Relaxed structures: R-3m RbLaO2(0001) on P-6m2 GaSe(0001)

2 cells of RbLaO2(0001) on 2 of GaSe(0001), with [11-20] along [11-20]; the film is strained by +1.0% and +1.0% in the plane and −0.6% along its normal. The learned potential PET-MAD placed the film on the substrate, for up to three pairs of terminations. DFT then relaxed up to 6 Å on each side of the interface, with the rest of the substrate held and the rest of the film rigid, and the same atoms of each slab alone.

The interface (16 Ga, 6 La, 12 O, 6 Rb and 16 Se atoms), relaxed in r2SCAN+rVV10:
56
Lattice="3.7598 0 0 0 6.5122 0 0 0 64" pbc="T T F"
Se 3.759 0.003 6.692
Se 1.879 3.259 6.692
Ga 3.758 2.173 7.853
Ga 1.878 5.429 7.853
Ga 0.001 2.171 10.294
Ga 1.881 5.427 10.294
Se 0 0 11.455
Se 1.88 3.256 11.455
Se 1.88 1.085 14.722
Se 0 4.341 14.722
Ga 0 0 15.88
Ga 1.88 3.256 15.88
Ga 0 0 18.312
Ga 1.88 3.256 18.312
Se 1.88 1.085 19.47
Se 0 4.341 19.47
Se 0 0 22.737
Se 1.88 3.256 22.737
Ga 0 2.171 23.894
Ga 1.88 5.427 23.894
Ga 0 2.171 26.325
Ga 1.88 5.427 26.325
Se 0 0 27.483
Se 1.88 3.256 27.483
Se 1.88 1.085 30.75
Se 0 4.341 30.75
Ga 0 0.001 31.901
Ga 1.88 3.253 31.892
Ga 3.759 0.013 34.332
Ga 1.877 3.239 34.315
Se 1.879 1.085 35.508
Se 3.757 4.341 35.475
Rb 1.845 3.312 38.549
O 3.717 4.451 40.292
O 1.835 1.419 40.484
La 1.835 5.691 41.391
La 3.716 2.409 41.631
O 3.716 0.172 42.655
O 1.835 3.563 42.75
Rb 1.833 1.334 44.731
Rb 3.713 4.59 44.731
O 3.712 2.419 46.78
O 1.832 5.675 46.78
La 3.712 0.249 47.956
La 1.833 3.505 47.956
O 1.834 1.335 49.132
O 3.713 4.591 49.132
Rb 3.713 2.419 51.18
Rb 1.833 5.675 51.18
O 1.833 3.451 53.15
O 3.715 0.319 53.226
La 3.712 4.602 54.277
La 1.829 1.321 54.498
O 1.837 5.606 55.426
O 3.717 2.548 55.616
Rb 1.843 3.709 57.369

The strained slab of R-3m RbLaO2(0001) alone (6 La, 12 O and 6 Rb atoms), relaxed in r2SCAN+rVV10:
24
Lattice="3.7598 0 0 0 6.5122 0 0 0 32" pbc="T T F"
Rb 1.823 3.304 6.63
O 3.703 4.439 8.297
O 1.822 1.416 8.509
La 1.822 5.689 9.438
La 3.702 2.406 9.679
O 3.702 0.166 10.689
O 1.822 3.568 10.78
Rb 1.821 1.334 12.777
Rb 3.701 4.59 12.777
O 3.7 2.419 14.825
O 1.821 5.675 14.825
La 3.701 0.249 16.001
La 1.821 3.505 16.001
O 1.822 1.335 17.177
O 3.702 4.591 17.177
Rb 3.701 2.419 19.226
Rb 1.821 5.675 19.226
O 1.821 3.451 21.195
O 3.703 0.319 21.272
La 3.701 4.602 22.323
La 1.817 1.321 22.544
O 1.826 5.606 23.472
O 3.705 2.548 23.661
Rb 1.831 3.709 25.415

The interface (16 Ga, 6 La, 12 O, 6 Rb and 16 Se atoms), relaxed in r2SCAN+rVV10:
56
Lattice="3.7598 0 0 0 6.5122 0 0 0 64" pbc="T T F"
Se 1.879 1.089 6.689
Se 3.759 4.345 6.689
Ga 3.757 0.003 7.851
Ga 1.877 3.259 7.851
Ga 0.001 0 10.292
Ga 1.881 3.256 10.292
Se 1.88 1.085 11.452
Se 0 4.341 11.452
Se 0 0 14.719
Se 1.88 3.256 14.719
Ga 0 2.171 15.877
Ga 1.88 5.427 15.877
Ga 0 2.171 18.308
Ga 1.88 5.427 18.308
Se 0 0 19.465
Se 1.88 3.256 19.465
Se 1.88 1.085 22.732
Se 0 4.341 22.732
Ga 0 0 23.89
Ga 1.88 3.256 23.89
Ga 0 0 26.322
Ga 1.88 3.256 26.322
Se 1.88 1.085 27.48
Se 0 4.341 27.48
Se 0 0 30.747
Se 1.88 3.256 30.747
Ga 0 2.171 31.898
Ga 1.88 5.424 31.89
Ga 0.005 2.182 34.33
Ga 1.885 5.411 34.314
Se 1.885 3.255 35.506
Se 0.005 6.511 35.477
Rb 1.905 5.447 38.555
O 0.03 0.068 40.298
O 1.911 3.548 40.489
La 1.911 1.306 41.398
La 0.03 4.537 41.636
O 0.031 2.3 42.661
O 1.911 5.69 42.755
Rb 0.032 0.204 44.737
Rb 1.912 3.46 44.737
O 1.912 1.289 46.786
O 0.032 4.545 46.786
La 0.032 2.375 47.962
La 1.912 5.631 47.962
O 0.033 0.205 49.137
O 1.913 3.461 49.137
Rb 1.912 1.289 51.186
Rb 0.032 4.545 51.186
O 0.035 2.445 53.232
O 1.912 5.577 53.156
La 0.032 0.216 54.283
La 1.908 3.447 54.504
O 1.917 1.22 55.432
O 0.036 4.674 55.621
Rb 1.923 5.835 57.375
